Relaxed structures: C2/m As2Te3(001) on Pna21 ZnGeN2(010)

3 cells of As2Te3(001) on 3 of ZnGeN2(010), with [110] along [101]; the film is strained by −1.1% and −3.3% in the plane and +2.5% along its normal. The learned potential PET-MAD placed the film on the substrate, for up to three pairs of terminations. DFT then relaxed up to 6 Å on each side of the interface, with the rest of the substrate held and the rest of the film rigid, and the same atoms of each slab alone.

The interface (36 As, 36 Ge, 72 N, 54 Te and 36 Zn atoms), relaxed in r2SCAN+rVV10:
234
Lattice="5.1819 5.4392 0 -10.3639 5.4392 0 0 0 64" pbc="T T F"
N -2.019 2.27 7.513
N -7.201 7.709 7.513
N -2.019 7.709 7.513
Zn -0.15 2.155 7.819
N -9.614 5.844 7.795
N -4.432 5.844 7.795
N 0.75 5.844 7.795
Zn -5.332 7.594 7.819
Zn -0.15 7.594 7.819
Ge -7.866 6.152 7.959
Ge -2.684 6.152 7.959
Ge 2.498 6.152 7.959
Zn -2.603 3.211 9.209
Zn 2.579 3.211 9.209
N -7.032 5.062 9.166
N -1.85 5.062 9.166
N 3.332 5.062 9.166
Zn -2.603 8.65 9.209
Ge -5.17 5.018 9.264
Ge 0.012 5.018 9.264
Ge -5.17 10.457 9.264
N -4.629 3.254 9.369
N 0.553 3.254 9.369
N -4.629 8.693 9.369
N -9.811 5.97 10.789
N -4.629 5.97 10.789
N 0.553 5.97 10.789
Ge -0.008 2.307 10.888
Zn -7.775 5.901 10.928
Zn -2.593 5.901 10.928
Zn 2.589 5.901 10.928
Ge -5.19 7.746 10.888
Ge -0.008 7.746 10.888
N -1.869 2.367 10.966
N -7.051 7.806 10.966
N -1.868 7.806 10.966
N -4.451 3.08 12.392
N 0.731 3.08 12.392
N -4.451 8.519 12.392
Ge -2.591 3.138 12.487
Ge 2.591 3.138 12.487
Zn -5.178 4.986 12.48
Zn 0.004 4.986 12.48
Ge -2.591 8.577 12.487
Zn -5.178 10.426 12.48
N -7.212 4.909 12.584
N -2.03 4.909 12.584
N 3.152 4.909 12.584
N -2.03 2.189 13.992
N -7.212 7.628 13.992
N -2.03 7.628 13.992
Zn 0.004 2.267 14.096
Ge -7.773 5.858 14.089
Ge -2.591 5.857 14.089
Ge 2.591 5.857 14.089
Zn -5.178 7.706 14.096
Zn 0.004 7.706 14.096
N -9.633 5.799 14.184
N -4.451 5.799 14.184
N 0.73 5.799 14.184
N -7.042 5.079 15.602
N -1.86 5.079 15.602
N 3.321 5.079 15.602
Zn -2.587 3.172 15.69
Zn 2.595 3.172 15.69
Ge -5.182 5.021 15.697
Ge 0 5.021 15.697
Zn -2.587 8.612 15.69
Ge -5.182 10.46 15.697
N -4.621 3.25 15.794
N 0.561 3.25 15.794
N -4.621 8.689 15.794
N -9.803 5.97 17.202
N -4.621 5.97 17.202
N 0.561 5.97 17.202
Ge 0 2.301 17.299
Zn -7.769 5.892 17.306
Zn -2.587 5.892 17.306
Zn 2.595 5.892 17.306
Ge -5.182 7.741 17.299
Ge 0 7.741 17.299
N -1.86 2.36 17.394
N -7.042 7.799 17.394
N -1.86 7.799 17.394
N -4.451 3.08 18.812
N 0.731 3.08 18.812
N -4.451 8.519 18.812
Ge -2.591 3.138 18.907
Ge 2.591 3.138 18.907
Zn -5.178 4.986 18.9
Zn 0.004 4.986 18.9
Ge -2.591 8.577 18.907
Zn -5.178 10.426 18.9
N -7.212 4.909 19.004
N -2.03 4.909 19.004
N 3.152 4.909 19.004
N -2.03 2.189 20.412
N -7.212 7.628 20.412
N -2.03 7.628 20.412
Zn -0.002 2.26 20.499
Ge -7.778 5.856 20.503
Ge -2.591 5.859 20.504
Ge 2.59 5.86 20.507
Zn -5.178 7.702 20.504
Zn 0.002 7.705 20.516
N -9.635 5.803 20.6
N -4.448 5.796 20.588
N 0.729 5.805 20.611
N -7.04 5.069 22.006
N -1.865 5.089 22.028
N 3.32 5.092 22.019
Zn -2.601 3.181 22.111
Zn 2.589 3.192 22.06
Ge -5.182 5.016 22.093
Ge -0.002 5.016 22.119
Zn -2.584 8.61 22.132
Ge -5.182 10.459 22.115
N -4.635 3.239 22.218
N 0.558 3.247 22.17
N -4.62 8.689 22.171
N -9.789 5.964 23.622
N -4.619 5.992 23.577
N 0.533 5.953 23.65
Ge 0.032 2.291 23.694
Zn -7.785 5.916 23.675
Zn 2.587 5.932 23.747
Zn -2.597 5.952 23.699
Ge -5.166 7.771 23.708
N -1.822 2.37 23.805
Ge 0.025 7.735 23.767
N -7.034 7.785 23.77
N -1.843 7.829 23.903
Ge 2.521 3.42 25.033
N 0.752 3.152 25.132
N -4.368 3.045 25.229
Zn -5.153 4.867 25.173
N -4.466 8.606 25.158
Ge -2.541 3.123 25.318
Zn -0.058 4.98 25.337
Ge -2.674 8.67 25.349
Zn -5.279 10.409 25.341
N -7.133 4.956 25.378
N 3.144 5.013 25.422
N -2.126 4.965 25.454
As -3.378 5.595 26.712
As -7.198 6.301 26.68
As -1.372 2.623 27.596
Te -9.663 6.081 27.726
Te -2.379 7.74 27.839
Te -0.013 4.858 28.062
Te -6.666 9.105 28.407
Te -3.731 3.676 28.66
Te -6.486 5.093 28.937
As 1.622 3.669 30.081
As -5.389 7.62 30.201
As -2.062 5.34 30.529
Te 2.575 5.854 31.276
Te -0.785 7.679 31.45
Te -4.176 9.676 31.53
Te -7.415 7.34 31.956
Te -0.7 3.648 32.096
Te -4.156 5.486 32.196
As 0.493 5.935 33.176
As -2.962 7.748 33.176
As -6.416 9.562 33.176
Te 0.029 0.985 34.651
Te -3.426 2.798 34.651
Te -6.881 4.611 34.651
Te 1.816 4.226 35.165
Te -1.639 6.039 35.165
Te -5.093 7.852 35.165
As 2.968 6.37 36.188
As -0.487 8.183 36.188
As -3.942 9.996 36.188
As -0.587 3.955 37.499
As -4.041 5.769 37.499
As -7.496 7.582 37.499
Te 4.027 4.277 38.536
Te 0.572 6.09 38.536
Te -2.882 7.903 38.536
Te 0.626 2.078 39.035
Te -2.828 3.892 39.035
Te -6.283 5.705 39.035
As 1.883 4.378 40.514
As -1.571 6.191 40.514
As -5.026 8.004 40.514
Te -2.107 1.15 41.634
Te -5.561 2.963 41.634
Te -9.016 4.776 41.634
Te -0.309 4.425 42.296
Te -3.764 6.238 42.296
Te -7.219 8.051 42.296
As 4.33 4.824 43.412
As 0.875 6.637 43.412
As -2.58 8.45 43.412
Te 0.41 1.686 44.887
Te -3.044 3.499 44.887
Te -6.499 5.312 44.887
Te 2.198 4.927 45.4
Te -1.257 6.74 45.4
Te -4.712 8.554 45.4
As -1.833 1.632 46.423
As -5.287 3.445 46.423
As -8.742 5.258 46.423
As -0.205 4.657 47.735
As -3.659 6.47 47.735
As -7.114 8.283 47.735
Te 4.409 4.978 48.772
Te 0.954 6.792 48.772
Te -2.5 8.605 48.772
Te 1.008 2.78 49.271
Te -2.446 4.593 49.271
Te -5.901 6.406 49.271
As 2.265 5.079 50.749
As -1.19 6.892 50.749
As -4.644 8.705 50.749
Te -1.735 1.847 51.882
Te -5.19 3.66 51.882
Te -8.644 5.473 51.882
Te 0.072 5.103 52.538
Te -3.383 6.916 52.538
Te -6.837 8.729 52.538
As 4.695 5.48 53.675
As 1.241 7.293 53.675
As -2.214 9.106 53.675
Te 0.785 2.439 55.069
Te -2.67 4.252 55.069
Te -6.124 6.065 55.069
Te 2.597 5.663 55.671
Te -0.857 7.476 55.671
Te -4.312 9.289 55.671
As -1.445 2.393 56.548
As -4.899 4.206 56.548
As -8.354 6.019 56.548

The strained slab of C2/m As2Te3(001) alone (36 As and 54 Te atoms), relaxed in r2SCAN+rVV10:
90
Lattice="5.1819 5.4392 0 -10.3639 5.4392 0 0 0 43.2" pbc="T T F"
As -1.008 3.264 7.073
As -4.464 5.077 7.075
As -7.918 6.892 7.076
Te 0.154 5.438 7.913
Te -3.301 7.251 7.914
Te -6.756 9.066 7.913
Te 0.236 1.427 8.581
Te -3.217 3.24 8.58
Te -6.673 5.053 8.581
As 1.508 3.803 9.89
As -1.946 5.617 9.89
As -5.403 7.43 9.89
Te 2.655 5.965 11.081
Te -0.8 7.778 11.081
Te -4.255 9.591 11.081
Te -0.711 3.759 11.635
Te -4.166 5.573 11.634
Te -7.621 7.385 11.635
As 3.897 4.133 12.811
As 0.443 5.946 12.811
As -3.012 7.759 12.811
Te -0.022 0.996 14.286
Te -3.476 2.809 14.286
Te -6.931 4.622 14.286
Te 1.766 4.237 14.8
Te -1.689 6.05 14.8
Te -5.144 7.863 14.8
As 2.917 6.381 15.823
As -0.537 8.194 15.823
As -3.992 10.007 15.823
As -0.637 3.966 17.134
As -4.092 5.779 17.134
As -7.546 7.593 17.134
Te 3.977 4.288 18.171
Te 0.522 6.101 18.171
Te -2.933 7.914 18.171
Te 0.576 2.089 18.671
Te -2.878 3.902 18.671
Te -6.333 5.715 18.671
As 1.833 4.389 20.149
As -1.622 6.202 20.149
As -5.076 8.015 20.149
Te -2.157 1.161 21.269
Te -5.612 2.974 21.269
Te -9.066 4.787 21.269
Te -0.36 4.436 21.931
Te -3.814 6.249 21.931
Te -7.269 8.062 21.931
As 4.279 4.835 23.047
As 0.824 6.648 23.047
As -2.63 8.461 23.047
Te 0.36 1.697 24.522
Te -3.095 3.51 24.522
Te -6.549 5.323 24.522
Te 2.147 4.938 25.036
Te -1.307 6.751 25.036
Te -4.762 8.565 25.036
As -1.883 1.643 26.059
As -5.337 3.456 26.059
As -8.792 5.269 26.059
As -0.255 4.668 27.37
As -3.71 6.481 27.37
As -7.164 8.294 27.37
Te 4.359 4.989 28.407
Te 0.904 6.802 28.407
Te -2.551 8.616 28.407
Te 0.958 2.791 28.907
Te -2.497 4.604 28.907
Te -5.951 6.417 28.907
As 2.215 5.09 30.385
As -1.24 6.903 30.385
As -4.695 8.716 30.385
Te -1.785 1.858 31.518
Te -5.24 3.671 31.518
Te -8.695 5.484 31.518
Te 0.022 5.113 32.173
Te -3.433 6.926 32.173
Te -6.888 8.74 32.173
As 4.645 5.491 33.31
As 1.19 7.304 33.31
As -2.264 9.117 33.31
Te 0.735 2.45 34.704
Te -2.72 4.263 34.704
Te -6.175 6.076 34.704
Te 2.547 5.674 35.307
Te -0.908 7.487 35.307
Te -4.362 9.3 35.307
As -1.495 2.404 36.184
As -4.95 4.217 36.184
As -8.404 6.03 36.184

The interface (36 As, 36 Ge, 72 N, 54 Te and 36 Zn atoms), relaxed in r2SCAN+rVV10:
234
Lattice="5.1819 5.4392 0 -10.3639 5.4392 0 0 0 64" pbc="T T F"
N -4.477 3.039 7.455
N 0.705 3.039 7.455
N -4.477 8.478 7.455
N -7.203 4.91 7.708
N -2.021 4.91 7.708
N 3.161 4.91 7.708
Zn -5.297 4.74 7.774
Zn -0.115 4.74 7.774
Zn -5.297 10.179 7.774
Ge -2.808 3.295 7.864
Ge 2.374 3.295 7.864
Ge -2.808 8.734 7.864
N -2.013 2.18 9.079
Zn -0.003 2.222 9.135
N -7.195 7.619 9.079
N -2.013 7.619 9.079
Zn -5.185 7.662 9.135
Zn -0.003 7.662 9.135
Ge -7.784 5.865 9.185
Ge -2.602 5.865 9.185
Ge 2.58 5.865 9.185
N -9.641 5.786 9.29
N -4.459 5.786 9.29
N 0.723 5.786 9.29
N -7.049 5.092 10.713
N -1.867 5.092 10.713
N 3.314 5.092 10.713
Zn -2.597 3.19 10.842
Zn 2.585 3.19 10.842
Ge -5.187 5.018 10.82
Ge -0.005 5.018 10.82
Zn -2.597 8.63 10.842
Ge -5.187 10.457 10.82
N -4.631 3.241 10.894
N 0.551 3.241 10.894
N -4.631 8.68 10.894
N -9.803 5.97 12.312
N -4.621 5.97 12.312
N 0.561 5.97 12.312
Ge 0 2.301 12.409
Zn -7.769 5.892 12.416
Zn -2.587 5.892 12.416
Zn 2.595 5.892 12.416
Ge -5.182 7.741 12.409
Ge 0 7.741 12.409
N -1.86 2.36 12.504
N -7.042 7.799 12.504
N -1.86 7.799 12.504
N -4.451 3.08 13.922
N 0.731 3.08 13.922
N -4.451 8.519 13.922
Ge -2.591 3.138 14.017
Ge 2.591 3.138 14.017
Zn -5.178 4.986 14.01
Zn 0.004 4.986 14.01
Ge -2.591 8.577 14.017
Zn -5.178 10.426 14.01
N -7.212 4.909 14.114
N -2.03 4.909 14.114
N 3.152 4.909 14.114
N -2.03 2.189 15.522
N -7.212 7.628 15.522
N -2.03 7.628 15.522
Zn 0.004 2.267 15.626
Ge -7.773 5.858 15.619
Ge -2.591 5.857 15.619
Ge 2.591 5.857 15.619
Zn -5.178 7.706 15.626
Zn 0.004 7.706 15.626
N -9.633 5.799 15.714
N -4.451 5.799 15.714
N 0.73 5.799 15.714
N -7.042 5.079 17.132
N -1.86 5.079 17.132
N 3.321 5.079 17.132
Zn -2.587 3.172 17.22
Zn 2.595 3.172 17.22
Ge -5.182 5.021 17.227
Ge 0 5.021 17.227
Zn -2.587 8.612 17.22
Ge -5.182 10.46 17.227
N -4.621 3.25 17.323
N 0.561 3.25 17.323
N -4.621 8.689 17.323
N -9.803 5.97 18.732
N -4.621 5.97 18.732
N 0.561 5.97 18.732
Ge 0 2.301 18.828
Zn -7.769 5.892 18.836
Zn -2.587 5.892 18.836
Zn 2.595 5.892 18.836
Ge -5.182 7.741 18.828
Ge 0 7.741 18.828
N -1.86 2.36 18.924
N -7.042 7.799 18.924
N -1.86 7.799 18.924
N -4.451 3.08 20.342
N 0.731 3.08 20.342
N -4.451 8.519 20.342
Ge -2.594 3.14 20.434
Ge 2.592 3.135 20.435
Zn -5.176 4.983 20.428
Zn -0.008 4.981 20.417
Ge -2.59 8.573 20.437
Zn -5.173 10.42 20.422
N -7.211 4.903 20.522
N -2.034 4.907 20.544
N 3.158 4.906 20.517
N -2.03 2.185 21.938
N -7.211 7.633 21.934
N -2.027 7.622 21.935
Zn -0.002 2.251 22.03
Ge -7.751 5.858 22.025
Ge -2.607 5.859 22.05
Ge 2.58 5.853 22.008
Zn 0.004 7.701 22.042
N -9.616 5.805 22.125
N -4.462 5.796 22.115
N 0.724 5.785 22.102
Zn -5.171 7.699 22.054
N 3.344 5.041 23.492
N -7.037 5.071 23.538
Zn -2.602 3.216 23.611
Ge -0.024 5.038 23.635
N -1.879 5.112 23.591
Zn -2.543 8.604 23.639
Ge -5.172 10.435 23.603
Zn 2.582 3.151 23.679
N -4.6 3.261 23.723
Ge -5.165 5.037 23.673
N 0.519 3.255 23.753
N -4.567 8.706 23.778
N 0.541 0.574 25.116
Zn 2.547 5.827 25.111
N 0.616 5.899 25.095
N -4.573 6.006 25.103
Zn -7.787 6.047 25.162
Ge -5.316 7.664 25.16
Ge 0.152 7.655 25.23
N -1.967 2.316 25.334
Ge -0.085 2.401 25.259
Zn -2.617 6.005 25.335
N -7.08 7.821 25.326
N -1.725 7.831 25.329
As -7.134 3.758 26.613
As -3.1 2.737 26.826
As 4.685 5.505 26.779
Te -4.372 8.763 27.604
Te 0.451 2.425 27.806
Te -2.339 5.267 27.932
Te -6.516 6.402 28.376
Te 2.112 6.017 28.574
Te -0.957 7.809 28.62
As -5.079 4.919 30.027
As -8.456 6.417 30.159
As -1.9 2.525 30.401
Te 2.833 3.189 31.288
Te -0.583 4.931 31.402
Te -3.966 6.935 31.415
Te -7.204 4.627 31.782
Te -0.536 0.919 32.049
Te -3.968 2.755 32.065
As 0.693 3.197 33.102
As -2.762 5.01 33.102
As -6.217 6.823 33.102
Te 1.955 5.498 34.577
Te -1.499 7.311 34.577
Te -4.954 9.124 34.577
Te -1.439 3.3 35.09
Te -4.894 5.113 35.09
Te -8.349 6.926 35.09
As 3.167 3.631 36.114
As -0.287 5.444 36.114
As -3.742 7.257 36.114
As -0.387 1.217 37.425
As -3.842 3.03 37.425
As -7.297 4.843 37.425
Te 0.772 3.351 38.462
Te -2.683 5.164 38.462
Te -6.137 6.977 38.462
Te 2.553 6.592 38.961
Te -0.901 8.405 38.961
Te -4.356 10.218 38.961
As -1.372 3.452 40.44
As -4.827 5.265 40.44
As -8.281 7.078 40.44
Te 3.275 3.85 41.56
Te -0.18 5.663 41.56
Te -3.635 7.476 41.56
Te -0.11 1.686 42.221
Te -3.565 3.499 42.221
Te -7.019 5.312 42.221
As 1.074 3.898 43.337
As -2.38 5.711 43.337
As -5.835 7.524 43.337
Te 2.337 6.199 44.812
Te -1.117 8.013 44.812
Te -4.572 9.826 44.812
Te -1.058 4.002 45.326
Te -4.512 5.815 45.326
Te -7.967 7.628 45.326
As 3.549 4.332 46.349
As 0.094 6.145 46.349
As -3.36 7.958 46.349
As -0.005 1.918 47.66
As -3.46 3.731 47.66
As -6.915 5.544 47.66
Te 1.154 4.053 48.697
Te -2.301 5.866 48.697
Te -5.756 7.679 48.697
Te -2.247 1.854 49.197
Te -5.702 3.667 49.197
Te -9.156 5.48 49.197
As -0.99 4.154 50.675
As -4.445 5.966 50.675
As -7.899 7.78 50.675
Te 3.646 4.547 51.808
Te 0.192 6.36 51.808
Te -3.263 8.173 51.808
Te 0.271 2.364 52.464
Te -3.183 4.177 52.464
Te -6.638 5.99 52.464
As 1.44 4.554 53.601
As -2.014 6.368 53.601
As -5.469 8.181 53.601
Te -2.47 1.513 54.995
Te -5.925 3.326 54.995
Te -9.38 5.139 54.995
Te -0.658 4.737 55.597
Te -4.112 6.55 55.597
Te -7.567 8.364 55.597
As 3.937 5.093 56.474
As 0.482 6.906 56.474
As -2.973 8.719 56.474
